Relaxed surfaces of LiYF4 (I41/a)

Miller indices refer to the conventional cell with roughly a = 5.2 Å, c = 10.7 Å. A slab's termination, or an adsorbate's site, needn't be the most stable one. Unless it was free, the lattice is the bulk crystal's, which may come from another functional.

A (112) slab (32 F, 8 Li and 8 Y atoms), relaxed in r2SCAN:
48
Lattice="6.4867 0 0 0 7.2949 0 0 0 26.7248" pbc="T T F"
F 6.11 0.618 7.681
F 4.001 5.411 8.009
F 6.307 3.428 8.096
F 3.331 1.986 8.375
Li 4.521 3.75 8.639
F 2.052 7.096 8.837
Y 4.361 0.005 8.873
Y 1.056 1.86 8.876
Li 1.119 5.417 8.858
F 1.781 3.871 9.687
F 6.08 6.009 9.736
F 5.713 1.465 10.085
F 4.301 4.054 10.642
F 1.915 1.609 10.962
F 3.969 6.842 11.01
F 1.445 5.669 11.736
Y 2.433 3.651 11.831
Y 5.646 5.464 11.848
Li 2.364 0.004 11.872
Li 5.621 1.843 11.904
F 0.14 3.439 11.99
F 6.108 0.201 12.69
F 3.984 2.23 12.714
F 3.798 5.026 13.04
F 2.164 0.445 13.685
F 1.978 3.241 14.01
F 6.341 5.27 14.035
F 5.822 2.032 14.735
Li 0.341 3.628 14.821
Y 0.316 0.008 14.877
Y 3.529 1.821 14.894
Li 3.598 5.467 14.853
F 4.517 7.097 14.989
F 1.993 5.924 15.715
F 4.047 3.862 15.763
F 1.661 1.417 16.083
F 0.249 4.007 16.639
F 4.181 1.6 17.038
F 6.369 6.757 16.989
Y 4.906 3.611 17.848
Li 4.843 0.054 17.867
Y 1.601 5.466 17.852
F 3.91 5.67 17.888
Li 1.441 1.721 18.086
F 2.631 3.485 18.35
F 6.142 2.043 18.629
F 1.96 0.06 18.716
F 6.338 4.853 19.044

A (101) slab (24 F, 6 Li and 6 Y atoms), relaxed in r2SCAN:
36
Lattice="5.1583 0 0 -2.5791 5.9519 0 0 0 28.8531" pbc="T T F"
F -1.067 3.723 7.72
Li 2.815 2.63 8.365
F 0.849 0.228 8.632
F 3.418 0.972 8.915
F 1.152 2.944 9.154
Y -0.099 4.869 9.23
Y -0.002 1.315 10.328
F -1.235 3.266 10.342
F 1.696 5.166 10.608
F -0.891 5.946 11.063
Li 2.536 3.774 11.546
F 1.108 2.593 11.881
F 4.028 1.339 12.294
Li 2.594 0.189 12.7
F 3.421 3.876 13.205
F 0.851 4.72 13.608
F 1.141 0.608 13.833
Y -0.003 2.597 13.839
F 4.017 1.055 15.02
Y 2.583 5.019 15.014
F 1.728 2.895 15.245
F -0.842 3.739 15.648
Li 2.564 1.475 16.153
F 1.131 0.324 16.559
F 1.471 5.022 16.972
Li 0.044 3.841 17.307
F 3.47 1.669 17.79
F 0.883 2.449 18.245
Y 0.002 0.348 18.525
F -1.344 4.35 18.511
Y 2.678 2.746 19.623
F 1.427 4.671 19.699
F 1.74 0.691 19.938
F 4.309 1.435 20.221
Li -0.235 4.985 20.488
F -1.512 3.892 21.133

A (123) slab (48 F, 12 Li and 12 Y atoms), relaxed in r2SCAN:
72
Lattice="6.4867 0 0 -2.051 11.3505 0 0 0 27.8616" pbc="T T F"
F 0.865 6.17 7.729
F 0.809 3.433 8.15
F 4.522 4.961 8.402
Li -0.697 6.426 8.604
Y 2.227 5.036 8.887
F 5.205 1.152 9.087
F 3.028 7.093 9.094
F 3.223 3.024 9.44
Y 5.522 3.199 9.415
F -0.903 10.806 9.648
Li 2.224 1.408 9.834
F -0.956 7.869 9.877
F 0.28 5.104 10.092
Li 3.762 11.169 10.18
F 2.603 9.583 10.419
F 0.774 2.285 10.615
Y 0.354 9.503 10.827
F 3.009 5.407 10.989
Y 3.59 7.661 11.122
F 2.996 0.306 11.155
F 1.314 7.526 11.361
F 5.138 3.412 11.585
Li 0.356 5.947 11.765
F 5.528 0.636 12.041
F -1.539 9.351 11.975
Li 3.53 4.118 12.244
F 5.17 6.558 12.35
F 2.628 2.538 12.663
Y 0.35 2.358 12.785
F 0.81 4.554 12.943
F 1.062 9.794 12.95
Y 3.627 0.628 13.287
F 3.161 7.873 13.355
F 1.333 0.452 13.492
Li -1.781 10.247 13.651
F 3.356 5.095 13.823
F 4.991 2.274 14.038
Li 1.591 8.472 14.211
F 0.527 6.917 14.37
F 3.135 10.847 14.507
Y 4.72 6.741 14.575
F 1.05 2.815 14.919
F -1.253 8.926 14.912
Y 1.51 5.011 15.076
F -0.768 4.831 15.199
F 3.177 0.811 15.511
Li 4.817 3.251 15.617
F 2.819 6.732 15.82
F 1.348 9.368 15.886
Li 1.504 1.422 16.096
F 3.208 3.957 16.277
F -1.505 11.193 16.5
F -1.136 7.063 16.707
Y 2.706 11.059 16.739
F 5.337 1.962 16.872
Y -0.545 9.216 17.034
F 1.086 5.084 17.246
F 3.692 9.136 17.443
Li 2.534 7.551 17.681
F 1.58 2.265 17.77
Li -0.364 5.961 18.028
F 0.765 10.85 17.984
F 0.712 7.913 18.213
Y 2.825 4.17 18.446
F 5.124 4.345 18.422
F 5.319 0.276 18.767
F 3.142 6.216 18.775
Y -0.367 2.333 18.975
Li 2.557 0.943 19.257
F 3.825 2.408 19.46
F 1.051 3.936 19.712
F 0.995 1.199 20.133

A (233) slab (64 F, 16 Li and 16 Y atoms), relaxed in r2SCAN:
96
Lattice="9.7618 0 0 4.5322 11.0073 0 0 0 25.7516" pbc="T T F"
F 0.071 0.169 7.211
F 7.907 9.791 7.596
F 10.813 10.017 7.739
Li 5.709 0.725 7.898
F 12.85 8.014 7.858
Y 1.995 0.222 8.325
Y 12.894 10.127 8.471
F 7.328 1.153 8.631
F 1.607 2.272 8.593
Li 9.347 9.09 8.583
F 4.158 1.059 8.768
F 9.97 7.238 8.801
F 5.323 9.45 8.911
F 8.513 3.694 9.032
F 3.524 5.084 9.048
F 6.472 5.725 9.066
Li 5.895 7.627 9.206
Y 12.123 6.765 9.525
Y 8.538 5.748 9.788
Li 5.105 4.635 9.878
F 10.7 5.085 10
Li 1.595 3.299 10.107
F 7.557 7.787 10.052
F 11.942 8.995 10.123
F 9.151 0.325 10.215
F 5.733 2.801 10.298
F 4.429 7.401 10.277
F 9.084 9.861 10.446
F 2.246 0.353 10.481
Y 7.894 2.24 10.567
Y 4.371 1.073 11.019
F 6.536 0.492 11.263
F 3.122 2.915 11.267
F 9.968 2.688 11.378
F 7.741 4.427 11.356
Li 5.271 10.797 11.438
F 4.676 5.191 11.732
F 9.294 6.739 11.668
F 12.178 6.8 11.733
Li 11.515 9.712 11.794
F 5.913 9.129 11.923
Y 8.09 8.619 12.1
Y 4.56 7.358 12.492
F 6.745 6.821 12.621
Li 10.759 6.198 12.734
F 8.076 10.801 12.688
F 7.865 2.21 12.849
F 13.064 9.203 12.778
F 10.169 9.056 12.903
F 4.97 2.063 12.973
Li 7.274 5.068 13.018
F 0.196 0.465 13.064
F 11.289 4.445 13.13
Y 3.712 3.908 13.26
Y 9.944 2.647 13.652
F 2.359 2.137 13.829
Li 6.519 1.554 13.958
F 5.856 4.466 14.018
F 3.596 6.075 14.019
F 8.74 4.527 14.084
Li 3.001 0.469 14.313
F 10.293 6.839 14.395
F 8.066 8.578 14.373
F 5.15 8.351 14.485
F 11.498 10.774 14.488
Y 13.663 10.193 14.733
Y 10.14 9.026 15.185
F 8.95 1.406 15.305
F 6.026 10.913 15.271
F 3.843 3.865 15.475
F 12.301 8.466 15.454
F 8.883 10.941 15.537
F 6.092 2.271 15.629
Li 6.677 7.967 15.645
F 10.477 3.479 15.699
F 7.334 6.181 15.752
Li 3.167 6.631 15.873
Y 9.496 5.518 15.964
Y 5.911 4.501 16.226
Li 2.377 3.639 16.545
F 11.562 5.541 16.686
F 4.748 6.182 16.704
F 9.521 7.573 16.719
F 2.949 1.816 16.841
F 8.063 4.028 16.951
F 13.876 10.207 16.983
F 10.706 10.113 17.121
Li 8.687 2.176 17.169
F 6.665 8.994 17.159
Y 5.14 1.139 17.281
Y 1.745 0.037 17.427
F 5.184 3.252 17.894
Li 12.325 10.541 17.854
F 7.221 1.249 18.012
F 10.127 1.475 18.156
F 3.669 0.09 18.541

A (100) slab (32 F, 8 Li and 8 Y atoms), relaxed in r2SCAN:
48
Lattice="5.1583 0 0 0 10.7282 0 0 0 25.3011" pbc="T T F"
F 3.452 6.553 7.618
F 0.872 6.857 7.618
F 3.875 3.784 7.916
F 1.296 9.626 7.916
Y 4.915 5.425 8.767
Y 2.335 7.985 8.767
Li 2.719 3.018 9.021
Li 0.14 10.392 9.021
F 1.037 3.616 9.525
F 3.617 9.795 9.525
F 1.501 6.305 10.035
F 4.08 7.105 10.035
F 0.864 0.9 10.189
F 3.443 1.782 10.189
F 3.843 4.412 10.533
F 1.264 8.998 10.533
Y 5.157 2.7 11.326
Y 2.577 10.711 11.326
Li 2.511 5.471 11.378
Li 5.09 7.939 11.378
F 1.074 4.532 12.169
F 3.654 8.878 12.169
F 4.331 0.851 12.434
F 1.752 1.832 12.434
F 3.406 6.215 12.867
F 0.827 7.196 12.867
F 4.084 3.514 13.133
F 1.505 9.896 13.133
Li 0.068 0.107 13.923
Li 2.648 2.575 13.923
Y 0.002 5.346 13.975
Y 2.581 8.064 13.975
F 1.316 3.634 14.768
F 3.895 9.776 14.768
F 1.716 6.264 15.112
F 4.295 7.146 15.112
F 1.079 0.941 15.266
F 3.658 1.741 15.266
F 4.121 4.43 15.776
F 1.542 8.98 15.776
Li 2.439 5.028 16.28
Li 5.018 8.382 16.28
Y 2.823 0.061 16.534
Y 0.244 2.621 16.534
F 1.283 4.262 17.385
F 3.862 9.148 17.385
F 4.286 1.189 17.683
F 1.707 1.493 17.683

A (301) slab (48 F, 12 Li and 12 Y atoms), relaxed in r2SCAN:
72
Lattice="5.1583 0 0 -2.5791 16.2976 0 0 0 26.4541" pbc="T T F"
F 1.064 9.78 7.673
F -1.181 12.001 7.895
F 1.404 12.968 8.036
F -1.474 15.158 8.508
Li 0.058 8.704 8.713
Y 2.241 11.078 8.819
Y -0.324 13.552 9.204
F 4.046 3.85 9.331
F 3.525 9.251 9.291
F 3.39 6.492 9.555
F 0.805 7.204 9.556
Li -2.451 15.825 9.858
F 0.978 15.196 10.189
Li 2.81 2.949 10.268
F 1.115 9.694 10.334
F -1.486 11.944 10.398
F 1.097 12.253 10.434
Y -0.142 5.368 10.458
F 1.134 3.474 10.89
Y 2.495 7.975 10.9
F 0.922 0.705 11.073
F -1.413 14.411 11.075
F 3.491 1.535 11.242
Li -0.14 10.808 11.345
F 1.644 6.022 11.719
Li 2.48 13.015 11.695
F -0.929 6.916 11.939
F 3.927 4.117 11.992
F 3.586 9.672 12.022
Y 0.003 15.878 12.124
Y 0.049 2.263 12.502
F 1.032 13.898 12.631
F 1.454 8.487 12.846
Li 2.551 4.973 12.992
F 0.769 11.166 12.993
F -1.823 12.191 13.183
F 4.402 0.234 13.271
F 1.81 1.259 13.461
Li 0.028 7.452 13.462
F 1.125 3.938 13.608
F -1.032 14.825 13.823
Y 2.53 10.162 13.953
Y -0.003 12.844 14.33
F 4.152 2.753 14.432
F 3.508 5.509 14.515
F 3.811 8.308 14.462
F 0.935 6.403 14.735
Li -2.48 15.708 14.76
Li 2.719 1.617 15.109
F -0.912 10.89 15.213
F 1.657 11.72 15.381
F 1.413 14.312 15.379
Y 0.085 4.449 15.554
F 1.445 8.951 15.565
F 1.483 0.172 16.02
Y 2.721 7.057 15.996
F 4.065 0.481 16.056
F 1.464 2.731 16.12
Li -0.231 9.476 16.186
F -0.978 13.526 16.265
Li 2.451 12.897 16.596
F 1.774 5.221 16.898
F -0.81 5.933 16.899
F 3.691 8.575 17.123
F 4.213 3.173 17.163
Y 0.324 15.17 17.25
Y 0.338 1.347 17.636
Li 2.521 3.721 17.741
F 1.474 13.564 17.946
F -1.404 15.754 18.418
F 3.76 0.424 18.56
F 1.515 2.645 18.781

A (001) slab (16 F, 4 Li and 4 Y atoms), relaxed in r2SCAN:
24
Lattice="5.1583 0 0 0 5.1583 0 0 0 25.0829" pbc="T T F"
F 3.98 1.128 7.607
F 1.178 4.03 7.607
Li 2.579 0 8.288
Y 0 2.579 8.583
F 1.723 1.423 9.319
F 3.435 3.735 9.319
F 4.324 1.466 10.396
F 0.835 3.693 10.396
Li 0 0 11.227
Y 2.579 2.579 11.191
F 1.462 0.846 12.05
F 3.696 4.312 12.05
F 3.696 1.733 13.033
F 1.462 3.425 13.033
Y 2.579 0 13.891
Li 0 2.579 13.856
F 0.835 1.114 14.687
F 4.324 4.045 14.687
F 3.435 1.156 15.764
F 1.723 4.002 15.764
Y 0 0 16.5
Li 2.579 2.579 16.795
F 1.178 1.451 17.476
F 3.98 3.708 17.476

A (114) slab (40 F, 10 Li and 10 Y atoms), relaxed in r2SCAN:
60
Lattice="7.2949 0 0 3.6475 9.0548 0 0 0 26.928" pbc="T T F"
F 5.317 5.842 7.703
F 8.878 5.623 7.961
F 10.298 8.253 8.123
Li 7.108 6.28 8.357
F 7.41 8.22 8.629
Y 3.482 6.191 8.668
Li 1.93 0.025 9.649
Y 5.4 0.088 9.711
F 1.975 3.098 9.831
F 5.34 2.366 9.94
F 7.513 0.989 9.989
F 4.961 7.37 9.998
F 6.811 5.228 10.16
F 9.517 7.084 10.334
F 4.005 4.961 10.46
F 3.395 0.559 10.707
Li 3.621 3.082 10.669
Y 7.362 3.149 10.742
Y 5.448 6.177 11.806
Li 9.094 6.23 11.915
F 5.651 0.192 11.964
F 8.608 4.453 12.172
F 7.462 7.124 12.204
F 5.867 4.018 12.295
F 3.285 2.449 12.463
F 5.25 8.401 12.462
F 7.778 2.04 12.61
F 3.435 6.408 12.827
Y 3.6 0.248 12.933
Li 7.309 0.234 12.934
Y 1.872 3.288 13.995
Li 5.457 3.302 13.994
F 5.684 6.183 14.101
F 4.988 1.497 14.318
F 2.186 1.087 14.465
F 3.868 4.19 14.466
F 10.547 8.574 14.633
F 8.951 5.467 14.724
F 7.805 8.138 14.756
F 7.115 3.344 14.964
Li 7.32 6.361 15.013
Y 3.67 6.414 15.123
Y 5.404 0.388 16.186
F 2.076 2.977 16.221
Li 1.85 0.454 16.259
F 5.113 7.63 16.468
F 6.897 5.508 16.594
F 9.602 7.363 16.769
F 5.253 2.547 16.939
F 4.158 5.221 16.93
F 7.426 1.17 16.988
F 3.496 0.438 17.097
Y 7.366 3.449 17.217
Li 3.541 3.511 17.279
F 9.004 4.372 18.299
Y 5.636 6.4 18.26
Li 9.305 6.312 18.571
F 6.116 4.339 18.805
F 7.535 6.968 18.967
F 3.802 6.749 19.225

A (103) slab (32 F, 8 Li and 8 Y atoms), relaxed in r2SCAN:
48
Lattice="5.1583 0 0 -2.5791 9.4149 0 0 0 26.7863" pbc="T T F"
F 0.761 4.045 7.668
F 1.983 6.991 7.774
F 0.8 1.273 8.124
Li 2.05 5.224 8.098
F -0.664 7.896 8.658
Y 2.578 8.76 8.752
Y -0.011 3.001 9.302
F 3.348 4.357 9.296
F 3.836 1.143 9.454
Li -0.025 6.75 9.95
F 0.866 5.046 10.13
F 1.411 7.89 10.423
F 1.689 2.614 10.686
F -1.599 9.326 10.706
Li 2.56 0.929 10.788
F -1.505 6.505 11.164
F -0.856 3.169 11.455
Y 2.565 4.569 11.527
F 3.439 0.291 12.343
Y 2.555 8.2 12.342
F 1.456 6.259 12.59
Li -0.01 2.473 13.002
F 0.788 0.777 13.239
F 1.46 3.628 13.264
F 3.698 4.949 13.523
F -0.788 7.8 13.547
Li 0.01 6.104 13.784
F 3.703 2.318 14.196
Y 2.603 0.377 14.445
F 1.719 8.286 14.443
Y 2.593 4.007 15.259
F 0.856 5.408 15.332
F 1.505 2.072 15.622
Li 2.599 7.648 15.998
F 3.469 5.963 16.1
F -0.98 8.666 16.081
F 3.748 0.686 16.364
F -0.866 3.531 16.656
Li 0.025 1.827 16.836
F 1.322 7.434 17.332
F 1.811 4.22 17.491
Y 0.011 5.576 17.485
Y 0.001 9.232 18.035
F 0.664 0.681 18.128
Li 3.109 3.353 18.688
F -0.8 7.304 18.662
F 3.176 1.586 19.012
F -0.761 4.532 19.119
